Relaxed structures from a DFT study of these cases:
- a 2-atom Ag cluster on Cu(100)
- a single Ag adatom on Cu(100)
- a 3-atom Ag cluster on Cu(100)
- a 4-atom Ag cluster on Cu(100)
- a 5-atom Ag cluster on Cu(100)
- a 6-atom Ag cluster on Cu(100)

They can include metastable forms and reference structures, such as a clean host or a free molecule. Learned potentials proposed many of the starting structures, and made any amorphous part.

A slab (Ag3Cu80), relaxed in PBEsol with the first 32 atoms held:
83
Lattice="10.08 0 0 0 10.08 0 0 0 25.623" pbc="T T F"
Cu 0 0 2.002
Cu 2.52 0 2.002
Cu 5.04 0 2.002
Cu 7.56 0 2.002
Cu 0 2.52 2.002
Cu 2.52 2.52 2.002
Cu 5.04 2.52 2.002
Cu 7.56 2.52 2.002
Cu 0 5.04 2.002
Cu 2.52 5.04 2.002
Cu 5.04 5.04 2.002
Cu 7.56 5.04 2.002
Cu 0 7.56 2.002
Cu 2.52 7.56 2.002
Cu 5.04 7.56 2.002
Cu 7.56 7.56 2.002
Cu 1.26 1.26 3.783
Cu 3.78 1.26 3.783
Cu 6.3 1.26 3.783
Cu 8.82 1.26 3.783
Cu 1.26 3.78 3.783
Cu 3.78 3.78 3.783
Cu 6.3 3.78 3.783
Cu 8.82 3.78 3.783
Cu 1.26 6.3 3.783
Cu 3.78 6.3 3.783
Cu 6.3 6.3 3.783
Cu 8.82 6.3 3.783
Cu 1.26 8.82 3.783
Cu 3.78 8.82 3.783
Cu 6.3 8.82 3.783
Cu 8.82 8.82 3.783
Cu 0.003 0 5.565
Cu 2.526 0.005 5.571
Cu 5.034 0.005 5.571
Cu 7.557 0 5.565
Cu 0.004 2.519 5.563
Cu 2.525 2.52 5.569
Cu 5.036 2.52 5.569
Cu 7.557 2.519 5.563
Cu 0.004 5.041 5.563
Cu 2.525 5.04 5.569
Cu 5.035 5.04 5.569
Cu 7.557 5.042 5.563
Cu 0.003 7.56 5.565
Cu 2.526 7.555 5.571
Cu 5.034 7.555 5.571
Cu 7.557 7.56 5.565
Cu 8.82 1.26 7.344
Cu 1.269 3.78 7.344
Cu 6.291 3.78 7.344
Cu 8.82 3.78 7.33
Cu 8.82 6.3 7.344
Cu 1.261 8.82 7.349
Cu 6.299 8.82 7.349
Cu 8.82 8.82 7.348
Cu 1.269 1.268 7.358
Cu 3.78 1.285 7.387
Cu 6.291 1.268 7.358
Cu 3.78 3.78 7.374
Cu 1.269 6.292 7.358
Cu 3.78 6.276 7.387
Cu 6.291 6.292 7.358
Cu 3.78 8.82 7.352
Cu 7.591 2.499 9.084
Cu 10.05 2.499 9.084
Cu 7.591 5.062 9.084
Cu 10.05 5.061 9.084
Cu 0 7.564 9.072
Cu 2.52 7.571 9.083
Cu 5.04 7.571 9.083
Cu 7.56 7.564 9.072
Cu 0 10.076 9.072
Cu 2.52 10.069 9.083
Cu 5.04 10.069 9.083
Cu 7.56 10.077 9.072
Cu 2.496 2.49 9.158
Cu 5.064 2.49 9.158
Cu 2.496 5.07 9.158
Cu 5.064 5.07 9.158
Ag 1.087 3.78 10.986
Ag 3.781 3.78 11.034
Ag 6.474 3.78 10.986

A slab (Ag4Cu80), relaxed in r2SCAN+rVV10 with the first 32 atoms held:
84
Lattice="10.0709 0 0 0 10.0709 0 0 0 25.6" pbc="T T F"
Cu 0 0 2
Cu 2.518 0 2
Cu 5.035 0 2
Cu 7.553 0 2
Cu 0 2.518 2
Cu 2.518 2.518 2
Cu 5.035 2.518 2
Cu 7.553 2.518 2
Cu 0 5.035 2
Cu 2.518 5.035 2
Cu 5.035 5.035 2
Cu 7.553 5.035 2
Cu 0 7.553 2
Cu 2.518 7.553 2
Cu 5.035 7.553 2
Cu 7.553 7.553 2
Cu 1.259 1.259 3.78
Cu 3.777 1.259 3.78
Cu 6.294 1.259 3.78
Cu 8.812 1.259 3.78
Cu 1.259 3.777 3.78
Cu 3.777 3.777 3.78
Cu 6.294 3.777 3.78
Cu 8.812 3.777 3.78
Cu 1.259 6.294 3.78
Cu 3.777 6.294 3.78
Cu 6.294 6.294 3.78
Cu 8.812 6.294 3.78
Cu 1.259 8.812 3.78
Cu 3.777 8.812 3.78
Cu 6.294 8.812 3.78
Cu 8.812 8.812 3.78
Cu 0 0 5.558
Cu 2.519 0 5.558
Cu 5.036 0 5.556
Cu 7.552 0 5.559
Cu 0 2.519 5.558
Cu 2.523 2.523 5.571
Cu 5.035 2.521 5.567
Cu 7.548 2.523 5.571
Cu 0 5.035 5.556
Cu 2.521 5.035 5.567
Cu 5.035 5.036 5.56
Cu 7.55 5.035 5.567
Cu 2.523 7.548 5.571
Cu 5.036 7.55 5.567
Cu 7.548 7.548 5.571
Cu 0 7.552 5.559
Cu 1.256 1.256 7.342
Cu 3.781 1.261 7.345
Cu 6.29 1.261 7.345
Cu 8.815 1.256 7.342
Cu 1.261 3.781 7.345
Cu 8.81 3.781 7.345
Cu 1.261 6.29 7.345
Cu 8.81 6.29 7.345
Cu 1.256 8.815 7.342
Cu 3.781 8.81 7.345
Cu 6.29 8.81 7.345
Cu 8.815 8.815 7.342
Cu 3.79 3.79 7.37
Cu 6.281 3.79 7.37
Cu 3.79 6.281 7.37
Cu 6.281 6.281 7.37
Cu 0.001 0 9.075
Cu 2.522 0 9.077
Cu 5.036 0 9.088
Cu 7.55 0 9.077
Cu 0 2.521 9.077
Cu 2.483 2.484 9.074
Cu 5.035 2.461 9.129
Cu 7.587 2.483 9.074
Cu 0 5.035 9.088
Cu 2.461 5.036 9.13
Cu 7.61 5.035 9.13
Cu 0 7.549 9.077
Cu 2.483 7.588 9.074
Cu 5.035 7.61 9.13
Cu 7.587 7.587 9.074
Cu 5.035 5.036 9.209
Ag 3.648 3.648 11.031
Ag 6.423 3.647 11.031
Ag 3.647 6.423 11.031
Ag 6.423 6.422 11.031

A slab (Ag4Cu80), relaxed in r2SCAN+rVV10 with the first 32 atoms held:
84
Lattice="10.0709 0 0 0 10.0709 0 0 0 25.6" pbc="T T F"
Cu 0 0 2
Cu 2.518 0 2
Cu 5.035 0 2
Cu 7.553 0 2
Cu 0 2.518 2
Cu 2.518 2.518 2
Cu 5.035 2.518 2
Cu 7.553 2.518 2
Cu 0 5.035 2
Cu 2.518 5.035 2
Cu 5.035 5.035 2
Cu 7.553 5.035 2
Cu 0 7.553 2
Cu 2.518 7.553 2
Cu 5.035 7.553 2
Cu 7.553 7.553 2
Cu 1.259 1.259 3.78
Cu 3.777 1.259 3.78
Cu 6.294 1.259 3.78
Cu 8.812 1.259 3.78
Cu 1.259 3.777 3.78
Cu 3.777 3.777 3.78
Cu 6.294 3.777 3.78
Cu 8.812 3.777 3.78
Cu 1.259 6.294 3.78
Cu 3.777 6.294 3.78
Cu 6.294 6.294 3.78
Cu 8.812 6.294 3.78
Cu 1.259 8.812 3.78
Cu 3.777 8.812 3.78
Cu 6.294 8.812 3.78
Cu 8.812 8.812 3.78
Cu 2.516 0.002 5.559
Cu 5.035 0.002 5.566
Cu 7.547 -0.001 5.567
Cu 10.067 0.001 5.566
Cu 0.003 2.514 5.564
Cu 2.515 2.522 5.564
Cu 5.037 2.518 5.563
Cu 7.552 2.518 5.563
Cu 0.002 5.033 5.56
Cu 2.522 5.034 5.566
Cu 5.042 5.036 5.567
Cu 7.554 5.034 5.567
Cu -0.001 7.554 5.561
Cu 2.518 7.552 5.561
Cu 5.035 7.555 5.56
Cu 7.554 7.551 5.56
Cu 3.768 1.268 7.339
Cu 8.822 3.768 7.34
Cu 1.264 6.293 7.34
Cu 3.79 6.295 7.347
Cu 8.814 6.298 7.345
Cu 1.253 8.814 7.341
Cu 3.774 8.808 7.344
Cu 8.799 8.812 7.347
Cu 8.804 1.246 7.363
Cu 1.247 1.256 7.358
Cu 6.3 1.254 7.354
Cu 1.271 3.779 7.358
Cu 3.786 3.789 7.363
Cu 6.29 3.781 7.355
Cu 6.298 6.301 7.355
Cu 6.29 8.805 7.355
Cu 0.009 0.002 9.111
Cu 2.504 0.005 9.08
Cu 4.989 0.042 9.071
Cu 2.52 2.515 9.078
Cu 5.037 2.513 9.086
Cu 7.552 2.522 9.086
Cu 10.069 2.521 9.079
Cu 0.018 5.032 9.083
Cu 2.51 5.033 9.108
Cu 7.601 4.994 9.073
Cu 0.03 7.529 9.089
Cu 7.572 7.541 9.121
Cu 2.485 7.578 9.089
Cu 5.013 7.565 9.123
Cu 7.534 0.034 9.155
Cu 5.055 5.001 9.154
Ag 6.49 6.194 11.048
Ag 3.719 6.364 10.996
Ag 8.861 8.736 10.998
Ag 6.093 8.917 11.048

A slab (Ag4Cu80), relaxed in r2SCAN+rVV10 with the first 32 atoms held:
84
Lattice="10.0709 0 0 0 10.0709 0 0 0 25.6" pbc="T T F"
Cu 0 0 2
Cu 2.518 0 2
Cu 5.035 0 2
Cu 7.553 0 2
Cu 0 2.518 2
Cu 2.518 2.518 2
Cu 5.035 2.518 2
Cu 7.553 2.518 2
Cu 0 5.035 2
Cu 2.518 5.035 2
Cu 5.035 5.035 2
Cu 7.553 5.035 2
Cu 0 7.553 2
Cu 2.518 7.553 2
Cu 5.035 7.553 2
Cu 7.553 7.553 2
Cu 1.259 1.259 3.78
Cu 3.777 1.259 3.78
Cu 6.294 1.259 3.78
Cu 8.812 1.259 3.78
Cu 1.259 3.777 3.78
Cu 3.777 3.777 3.78
Cu 6.294 3.777 3.78
Cu 8.812 3.777 3.78
Cu 1.259 6.294 3.78
Cu 3.777 6.294 3.78
Cu 6.294 6.294 3.78
Cu 8.812 6.294 3.78
Cu 1.259 8.812 3.78
Cu 3.777 8.812 3.78
Cu 6.294 8.812 3.78
Cu 8.812 8.812 3.78
Cu 2.519 0.003 5.556
Cu 0.003 2.52 5.558
Cu 2.515 2.52 5.561
Cu 5.033 2.516 5.556
Cu 7.555 2.518 5.555
Cu 2.515 5.033 5.558
Cu 5.039 5.039 5.572
Cu 7.552 5.037 5.569
Cu 10.069 5.037 5.564
Cu 2.518 7.551 5.555
Cu 5.037 7.554 5.57
Cu 7.553 7.553 5.565
Cu 10.069 7.554 5.568
Cu 5.039 10.068 5.572
Cu 7.553 10.069 5.57
Cu 10.068 10.068 5.572
Cu 1.26 1.262 7.35
Cu 3.773 1.263 7.342
Cu 6.299 1.259 7.344
Cu 8.813 1.26 7.346
Cu 6.292 3.77 7.336
Cu 8.812 3.776 7.344
Cu 1.26 6.294 7.344
Cu 3.775 6.294 7.346
Cu 1.265 8.815 7.336
Cu 3.776 8.807 7.344
Cu 1.26 3.775 7.353
Cu 3.774 3.776 7.35
Cu 6.299 6.305 7.364
Cu 8.805 6.301 7.361
Cu 6.301 8.806 7.369
Cu 8.802 8.807 7.364
Cu 0.033 0.021 9.085
Cu 5.002 0.033 9.071
Cu 7.559 0.055 9.12
Cu 2.52 2.516 9.082
Cu 5.039 2.516 9.082
Cu 7.552 2.525 9.083
Cu 10.067 2.523 9.079
Cu 0.003 5.033 9.076
Cu 2.513 5.04 9.079
Cu 5.015 5.002 9.086
Cu 7.568 4.992 9.085
Cu 0.044 7.539 9.085
Cu 4.981 7.547 9.121
Cu 2.511 7.555 9.083
Cu 2.52 10.068 9.082
Cu 7.57 7.536 9.157
Ag 6.283 6.154 10.991
Ag 8.953 8.824 10.991
Ag 6.161 8.946 11.017
Ag 7.529 7.578 12.931

A slab (Ag4Cu80), relaxed in RPBE with the first 32 atoms held:
84
Lattice="10.3891 0 0 0 10.3891 0 0 0 26.409" pbc="T T F"
Cu 0 0 2.063
Cu 2.598 0 2.063
Cu 5.194 0 2.063
Cu 7.792 0 2.063
Cu 0 2.598 2.063
Cu 2.598 2.598 2.063
Cu 5.194 2.598 2.063
Cu 7.792 2.598 2.063
Cu 0 5.194 2.063
Cu 2.598 5.194 2.063
Cu 5.194 5.194 2.063
Cu 7.792 5.194 2.063
Cu 0 7.792 2.063
Cu 2.598 7.792 2.063
Cu 5.194 7.792 2.063
Cu 7.792 7.792 2.063
Cu 1.299 1.299 3.9
Cu 3.896 1.299 3.9
Cu 6.493 1.299 3.9
Cu 9.091 1.299 3.9
Cu 1.299 3.896 3.9
Cu 3.896 3.896 3.9
Cu 6.493 3.896 3.9
Cu 9.091 3.896 3.9
Cu 1.299 6.493 3.9
Cu 3.896 6.493 3.9
Cu 6.493 6.493 3.9
Cu 9.091 6.493 3.9
Cu 1.299 9.091 3.9
Cu 3.896 9.091 3.9
Cu 6.493 9.091 3.9
Cu 9.091 9.091 3.9
Cu 0 0 5.731
Cu 2.599 0 5.731
Cu 5.195 0 5.729
Cu 7.791 0 5.731
Cu 0 2.599 5.731
Cu 2.603 2.603 5.744
Cu 5.195 2.601 5.74
Cu 7.786 2.603 5.744
Cu 0 5.195 5.729
Cu 2.601 5.195 5.74
Cu 5.195 5.195 5.733
Cu 7.788 5.195 5.741
Cu 0 7.791 5.731
Cu 2.603 7.786 5.744
Cu 5.195 7.788 5.74
Cu 7.786 7.786 5.744
Cu 1.296 1.296 7.57
Cu 3.901 1.301 7.573
Cu 6.489 1.301 7.573
Cu 9.094 1.296 7.57
Cu 1.301 3.901 7.573
Cu 3.91 3.91 7.598
Cu 6.479 3.91 7.599
Cu 9.088 3.901 7.573
Cu 1.301 6.489 7.573
Cu 3.91 6.48 7.598
Cu 6.479 6.48 7.599
Cu 9.088 6.489 7.573
Cu 1.296 9.094 7.57
Cu 3.901 9.088 7.573
Cu 6.489 9.088 7.573
Cu 9.094 9.094 7.57
Cu 0.001 0 9.35
Cu 2.562 2.562 9.349
Cu 7.827 2.562 9.349
Cu 2.562 7.827 9.349
Cu 7.827 7.827 9.35
Cu 2.602 0 9.352
Cu 5.195 0 9.363
Cu 7.789 0 9.352
Cu 5.194 2.539 9.406
Cu 0 2.601 9.352
Cu 0 5.195 9.363
Cu 2.538 5.195 9.407
Cu 7.85 5.194 9.407
Cu 0 7.788 9.352
Cu 5.194 7.851 9.407
Cu 5.194 5.195 9.488
Ag 3.763 3.763 11.368
Ag 6.626 3.763 11.368
Ag 3.763 6.626 11.368
Ag 6.625 6.625 11.368

A slab (Ag4Cu80), relaxed in PBEsol with the first 32 atoms held:
84
Lattice="10.08 0 0 0 10.08 0 0 0 25.623" pbc="T T F"
Cu 0 0 2.002
Cu 2.52 0 2.002
Cu 5.04 0 2.002
Cu 7.56 0 2.002
Cu 0 2.52 2.002
Cu 2.52 2.52 2.002
Cu 5.04 2.52 2.002
Cu 7.56 2.52 2.002
Cu 0 5.04 2.002
Cu 2.52 5.04 2.002
Cu 5.04 5.04 2.002
Cu 7.56 5.04 2.002
Cu 0 7.56 2.002
Cu 2.52 7.56 2.002
Cu 5.04 7.56 2.002
Cu 7.56 7.56 2.002
Cu 1.26 1.26 3.783
Cu 3.78 1.26 3.783
Cu 6.3 1.26 3.783
Cu 8.82 1.26 3.783
Cu 1.26 3.78 3.783
Cu 3.78 3.78 3.783
Cu 6.3 3.78 3.783
Cu 8.82 3.78 3.783
Cu 1.26 6.3 3.783
Cu 3.78 6.3 3.783
Cu 6.3 6.3 3.783
Cu 8.82 6.3 3.783
Cu 1.26 8.82 3.783
Cu 3.78 8.82 3.783
Cu 6.3 8.82 3.783
Cu 8.82 8.82 3.783
Cu 0 0 5.561
Cu 2.521 0 5.561
Cu 5.04 0 5.559
Cu 7.559 0 5.561
Cu 0 2.521 5.561
Cu 2.526 2.526 5.573
Cu 5.04 2.524 5.57
Cu 7.555 2.526 5.573
Cu 0 5.04 5.559
Cu 2.524 5.04 5.57
Cu 5.04 5.04 5.563
Cu 7.556 5.04 5.57
Cu 0 7.559 5.561
Cu 2.526 7.555 5.573
Cu 5.04 7.556 5.57
Cu 7.555 7.555 5.573
Cu 1.258 1.258 7.344
Cu 3.785 1.264 7.347
Cu 6.296 1.263 7.347
Cu 8.822 1.258 7.344
Cu 1.263 3.785 7.347
Cu 8.817 3.784 7.347
Cu 1.263 6.296 7.347
Cu 8.817 6.296 7.347
Cu 1.258 8.822 7.344
Cu 3.785 8.817 7.347
Cu 6.296 8.817 7.347
Cu 8.822 8.822 7.344
Cu 3.793 3.793 7.372
Cu 6.287 3.793 7.372
Cu 3.793 6.287 7.372
Cu 6.287 6.287 7.372
Cu 0 0 9.071
Cu 2.524 0 9.074
Cu 5.04 0 9.083
Cu 7.557 0 9.074
Cu 0 2.524 9.074
Cu 2.487 2.487 9.078
Cu 5.04 2.463 9.131
Cu 7.593 2.487 9.078
Cu 0 5.04 9.083
Cu 2.462 5.04 9.132
Cu 7.617 5.04 9.132
Cu 0 7.556 9.074
Cu 2.487 7.593 9.078
Cu 5.04 7.618 9.132
Cu 7.593 7.593 9.078
Cu 5.04 5.04 9.204
Ag 3.662 3.662 11.016
Ag 6.418 3.661 11.016
Ag 3.662 6.418 11.016
Ag 6.418 6.418 11.016

A slab (Ag4Cu80), relaxed in RPBE with the first 32 atoms held:
84
Lattice="10.3891 0 0 0 10.3891 0 0 0 26.409" pbc="T T F"
Cu 0 0 2.063
Cu 2.598 0 2.063
Cu 5.194 0 2.063
Cu 7.792 0 2.063
Cu 0 2.598 2.063
Cu 2.598 2.598 2.063
Cu 5.194 2.598 2.063
Cu 7.792 2.598 2.063
Cu 0 5.194 2.063
Cu 2.598 5.194 2.063
Cu 5.194 5.194 2.063
Cu 7.792 5.194 2.063
Cu 0 7.792 2.063
Cu 2.598 7.792 2.063
Cu 5.194 7.792 2.063
Cu 7.792 7.792 2.063
Cu 1.299 1.299 3.9
Cu 3.896 1.299 3.9
Cu 6.493 1.299 3.9
Cu 9.091 1.299 3.9
Cu 1.299 3.896 3.9
Cu 3.896 3.896 3.9
Cu 6.493 3.896 3.9
Cu 9.091 3.896 3.9
Cu 1.299 6.493 3.9
Cu 3.896 6.493 3.9
Cu 6.493 6.493 3.9
Cu 9.091 6.493 3.9
Cu 1.299 9.091 3.9
Cu 3.896 9.091 3.9
Cu 6.493 9.091 3.9
Cu 9.091 9.091 3.9
Cu 2.599 0.002 5.728
Cu 7.791 -0.001 5.741
Cu 0.002 2.599 5.731
Cu 2.596 2.599 5.735
Cu 5.193 2.596 5.729
Cu 7.794 2.598 5.727
Cu 2.596 5.193 5.731
Cu 5.198 5.198 5.744
Cu 7.792 5.196 5.74
Cu 10.387 5.197 5.736
Cu 2.597 7.79 5.727
Cu 5.196 7.793 5.742
Cu 7.793 7.791 5.736
Cu 10.388 7.792 5.74
Cu 5.197 10.386 5.744
Cu 10.386 10.386 5.744
Cu 1.296 1.297 7.577
Cu 3.895 1.3 7.568
Cu 6.501 1.295 7.571
Cu 9.089 1.294 7.573
Cu 1.301 3.893 7.574
Cu 3.898 3.899 7.577
Cu 6.491 3.893 7.56
Cu 9.088 3.898 7.569
Cu 1.297 6.496 7.569
Cu 3.9 6.495 7.574
Cu 6.5 6.508 7.587
Cu 9.081 6.503 7.588
Cu 1.302 9.093 7.56
Cu 3.9 9.083 7.571
Cu 6.501 9.083 7.59
Cu 9.076 9.084 7.587
Cu 2.599 2.595 9.347
Cu 5.199 2.596 9.345
Cu 7.791 2.605 9.345
Cu 10.385 2.601 9.343
Cu 0.004 5.191 9.337
Cu 2.594 5.199 9.343
Cu 2.59 7.793 9.345
Cu 2.599 10.385 9.345
Cu 0.025 0.011 9.37
Cu 5.168 0.027 9.35
Cu 7.798 0.047 9.406
Cu 5.184 5.17 9.37
Cu 7.802 5.158 9.363
Cu 0.037 7.782 9.363
Cu 5.148 7.786 9.406
Cu 7.806 7.778 9.442
Ag 6.494 6.358 11.364
Ag 9.226 9.09 11.364
Ag 6.358 9.226 11.372
Ag 7.713 7.871 13.423

A slab (Ag4Cu80), relaxed in PBEsol with the first 32 atoms held:
84
Lattice="10.08 0 0 0 10.08 0 0 0 25.623" pbc="T T F"
Cu 0 0 2.002
Cu 2.52 0 2.002
Cu 5.04 0 2.002
Cu 7.56 0 2.002
Cu 0 2.52 2.002
Cu 2.52 2.52 2.002
Cu 5.04 2.52 2.002
Cu 7.56 2.52 2.002
Cu 0 5.04 2.002
Cu 2.52 5.04 2.002
Cu 5.04 5.04 2.002
Cu 7.56 5.04 2.002
Cu 0 7.56 2.002
Cu 2.52 7.56 2.002
Cu 5.04 7.56 2.002
Cu 7.56 7.56 2.002
Cu 1.26 1.26 3.783
Cu 3.78 1.26 3.783
Cu 6.3 1.26 3.783
Cu 8.82 1.26 3.783
Cu 1.26 3.78 3.783
Cu 3.78 3.78 3.783
Cu 6.3 3.78 3.783
Cu 8.82 3.78 3.783
Cu 1.26 6.3 3.783
Cu 3.78 6.3 3.783
Cu 6.3 6.3 3.783
Cu 8.82 6.3 3.783
Cu 1.26 8.82 3.783
Cu 3.78 8.82 3.783
Cu 6.3 8.82 3.783
Cu 8.82 8.82 3.783
Cu 2.522 0.002 5.559
Cu 0.002 2.522 5.561
Cu 2.518 2.522 5.565
Cu 5.038 2.519 5.559
Cu 7.562 2.52 5.559
Cu 2.518 5.038 5.562
Cu 5.043 5.043 5.575
Cu 7.559 5.042 5.571
Cu 10.078 5.042 5.567
Cu 2.52 7.558 5.559
Cu 5.042 7.561 5.573
Cu 7.56 7.56 5.568
Cu 10.078 7.561 5.571
Cu 5.043 10.077 5.575
Cu 7.559 10.078 5.573
Cu 10.077 10.077 5.574
Cu 3.777 1.263 7.345
Cu 6.305 1.259 7.348
Cu 8.82 1.26 7.349
Cu 6.297 3.775 7.34
Cu 8.819 3.78 7.346
Cu 1.26 6.301 7.346
Cu 3.78 6.3 7.349
Cu 1.265 8.823 7.339
Cu 3.781 8.815 7.348
Cu 1.26 1.261 7.352
Cu 1.262 3.779 7.353
Cu 3.779 3.78 7.353
Cu 6.305 6.31 7.367
Cu 8.813 6.307 7.364
Cu 6.306 8.814 7.372
Cu 8.81 8.815 7.367
Cu 0.032 0.019 9.091
Cu 5.008 0.032 9.077
Cu 7.567 0.055 9.124
Cu 2.522 2.518 9.079
Cu 5.044 2.518 9.08
Cu 7.558 2.528 9.081
Cu 10.076 2.525 9.076
Cu 0.003 5.037 9.073
Cu 2.515 5.044 9.076
Cu 5.021 5.008 9.092
Cu 7.574 4.998 9.088
Cu 0.043 7.546 9.088
Cu 2.512 7.562 9.081
Cu 4.985 7.553 9.125
Cu 2.522 10.076 9.08
Cu 7.578 7.542 9.157
Ag 6.292 6.171 10.983
Ag 8.949 8.828 10.983
Ag 6.177 8.943 11.002
Ag 7.526 7.594 12.916

A slab (Ag5Cu80), relaxed in r2SCAN+rVV10 with the first 32 atoms held:
85
Lattice="10.0709 0 0 0 10.0709 0 0 0 25.6" pbc="T T F"
Cu 0 0 2
Cu 2.518 0 2
Cu 5.035 0 2
Cu 7.553 0 2
Cu 0 2.518 2
Cu 2.518 2.518 2
Cu 5.035 2.518 2
Cu 7.553 2.518 2
Cu 0 5.035 2
Cu 2.518 5.035 2
Cu 5.035 5.035 2
Cu 7.553 5.035 2
Cu 0 7.553 2
Cu 2.518 7.553 2
Cu 5.035 7.553 2
Cu 7.553 7.553 2
Cu 1.259 1.259 3.78
Cu 3.777 1.259 3.78
Cu 6.294 1.259 3.78
Cu 8.812 1.259 3.78
Cu 1.259 3.777 3.78
Cu 3.777 3.777 3.78
Cu 6.294 3.777 3.78
Cu 8.812 3.777 3.78
Cu 1.259 6.294 3.78
Cu 3.777 6.294 3.78
Cu 6.294 6.294 3.78
Cu 8.812 6.294 3.78
Cu 1.259 8.812 3.78
Cu 3.777 8.812 3.78
Cu 6.294 8.812 3.78
Cu 8.812 8.812 3.78
Cu 2.513 0.003 5.56
Cu 5.037 0.001 5.556
Cu 7.56 -0.001 5.566
Cu 2.511 2.517 5.565
Cu 5.036 2.52 5.556
Cu 7.56 2.514 5.57
Cu 10.065 2.511 5.572
Cu 2.517 5.032 5.558
Cu 5.039 5.036 5.556
Cu 7.556 5.037 5.562
Cu 10.066 5.037 5.56
Cu 2.513 7.556 5.564
Cu 5.04 7.553 5.56
Cu 7.563 7.556 5.569
Cu 10.068 7.556 5.57
Cu 10.068 10.068 5.562
Cu 3.77 1.262 7.334
Cu 6.299 1.255 7.339
Cu 1.25 3.77 7.349
Cu 3.774 3.781 7.341
Cu 6.292 3.782 7.34
Cu 8.816 3.773 7.348
Cu 1.256 6.29 7.335
Cu 3.787 6.291 7.334
Cu 3.776 8.818 7.328
Cu 6.306 8.812 7.338
Cu 1.244 1.25 7.362
Cu 8.819 1.234 7.383
Cu 6.301 6.3 7.351
Cu 8.809 6.306 7.367
Cu 1.249 8.824 7.357
Cu 8.822 8.818 7.385
Cu 2.572 0.006 9.117
Cu 5.006 0.032 9.069
Cu 7.51 0.002 9.144
Cu 2.543 2.549 9.076
Cu 5.03 2.526 9.069
Cu 7.516 2.552 9.077
Cu 10.056 2.564 9.141
Cu 0 5.032 9.088
Cu 2.516 5.036 9.072
Cu 5.036 5.037 9.072
Cu 7.556 5.027 9.084
Cu 0.035 7.496 9.127
Cu 2.558 7.515 9.053
Cu 5.013 7.545 9.088
Cu 7.527 7.511 9.145
Cu 0.023 10.063 9.204
Ag 1.366 1.376 11.033
Ag 8.65 1.356 11.049
Ag 1.492 8.674 11.04
Ag 6.12 8.868 11.007
Ag 8.831 8.654 11.094

A slab (Ag5Cu80), relaxed in r2SCAN+rVV10 with the first 32 atoms held:
85
Lattice="10.0709 0 0 0 10.0709 0 0 0 25.6" pbc="T T F"
Cu 0 0 2
Cu 2.518 0 2
Cu 5.035 0 2
Cu 7.553 0 2
Cu 0 2.518 2
Cu 2.518 2.518 2
Cu 5.035 2.518 2
Cu 7.553 2.518 2
Cu 0 5.035 2
Cu 2.518 5.035 2
Cu 5.035 5.035 2
Cu 7.553 5.035 2
Cu 0 7.553 2
Cu 2.518 7.553 2
Cu 5.035 7.553 2
Cu 7.553 7.553 2
Cu 1.259 1.259 3.78
Cu 3.777 1.259 3.78
Cu 6.294 1.259 3.78
Cu 8.812 1.259 3.78
Cu 1.259 3.777 3.78
Cu 3.777 3.777 3.78
Cu 6.294 3.777 3.78
Cu 8.812 3.777 3.78
Cu 1.259 6.294 3.78
Cu 3.777 6.294 3.78
Cu 6.294 6.294 3.78
Cu 8.812 6.294 3.78
Cu 1.259 8.812 3.78
Cu 3.777 8.812 3.78
Cu 6.294 8.812 3.78
Cu 8.812 8.812 3.78
Cu 5.038 0.001 5.564
Cu 0.002 2.518 5.563
Cu 2.515 2.519 5.565
Cu 5.038 2.525 5.563
Cu 7.555 2.515 5.56
Cu 0 5.033 5.564
Cu 2.514 5.036 5.561
Cu 5.034 5.037 5.566
Cu 7.546 5.033 5.563
Cu 0.003 7.547 5.568
Cu 2.513 7.558 5.564
Cu 5.035 7.557 5.561
Cu 7.552 7.555 5.565
Cu 0.005 10.066 5.557
Cu 2.524 10.068 5.568
Cu 7.553 10.069 5.563
Cu 1.271 1.251 7.339
Cu 6.292 1.265 7.347
Cu 8.818 1.253 7.334
Cu 3.775 3.772 7.346
Cu 8.806 3.779 7.347
Cu 3.764 6.307 7.333
Cu 6.299 6.296 7.345
Cu 8.82 8.8 7.339
Cu 3.794 1.266 7.355
Cu 1.249 3.782 7.357
Cu 6.295 3.776 7.361
Cu 1.24 6.287 7.366
Cu 8.806 6.277 7.355
Cu 1.265 8.806 7.366
Cu 3.784 8.831 7.365
Cu 6.29 8.822 7.356
Cu 0.03 2.47 9.078
Cu 2.49 2.544 9.096
Cu 5.024 2.55 9.144
Cu 7.577 2.494 9.092
Cu 2.515 5.044 9.081
Cu 7.521 5.047 9.143
Cu 4.985 5.085 9.065
Cu 0.002 7.558 9.112
Cu 2.52 7.553 9.081
Cu 5.028 7.556 9.081
Cu 7.529 7.581 9.096
Cu 7.6 10.041 9.078
Cu 0.014 10.056 9.09
Cu 2.511 10.07 9.111
Cu 0.021 5.008 9.159
Cu 5.062 10.049 9.159
Ag 3.729 1.321 11.004
Ag 8.748 6.34 11.004
Ag 6.505 1.214 11.051
Ag 8.858 3.565 11.052
Ag 6.121 3.952 11.067
